Relaxed crystal structures

LiMnH2 (R-3m), relaxed in r2SCAN:
{"group": "R-3m", "cell": {"a": 2.805, "c": 14.198}, "sites": [["Mn", "3a", 0, 0, 0], ["Li", "3b", 0, 0, 0.5], ["H", "6c", 0, 0, 0.2562]]}

LiMnH2 (P4/mmm), relaxed in r2SCAN:
{"group": "P4/mmm", "cell": {"a": 2.739, "c": 4.125}, "sites": [["Mn", "1a", 0, 0, 0], ["Li", "1d", 0.5, 0.5, 0.5], ["H", "1c", 0.5, 0.5, 0], ["H", "1b", 0, 0, 0.5]]}

MnRhH2 (P4/mmm), relaxed in r2SCAN:
{"group": "P4/mmm", "cell": {"a": 2.869, "c": 3.894}, "sites": [["Mn", "1a", 0, 0, 0], ["Rh", "1d", 0.5, 0.5, 0.5], ["H", "1c", 0.5, 0.5, 0], ["H", "1b", 0, 0, 0.5]]}

MnPdH2 (P4/mmm), relaxed in r2SCAN:
{"group": "P4/mmm", "cell": {"a": 2.919, "c": 4.042}, "sites": [["Mn", "1a", 0, 0, 0], ["Pd", "1d", 0.5, 0.5, 0.5], ["H", "1c", 0.5, 0.5, 0], ["H", "1b", 0, 0, 0.5]]}

MnTaN2 (R-3m), relaxed in r2SCAN:
{"group": "R-3m", "cell": {"a": 3.118, "c": 15.289}, "sites": [["Mn", "3a", 0, 0, 0], ["Ta", "3b", 0, 0, 0.5], ["N", "6c", 0, 0, 0.2434]]}

MnVN2 (C2/m), relaxed in r2SCAN:
{"group": "C2/m", "cell": {"a": 5.263, "b": 2.863, "c": 5.554, "beta": 116.86}, "sites": [["Mn", "2a", 0, 0, 0], ["V", "2d", 0, 0.5, 0.5], ["N", "4i", 0.2761, 0, 0.7391]]}

MnMoN2 (R3m), relaxed in r2SCAN:
{"group": "R3m", "cell": {"a": 2.916, "c": 16.313}, "sites": [["Mn", "3a", 0, 0, 0], ["Mo", "3a", 0, 0, 0.1698], ["N", "3a", 0, 0, 0.4241], ["N", "3a", 0, 0, 0.5827]]}
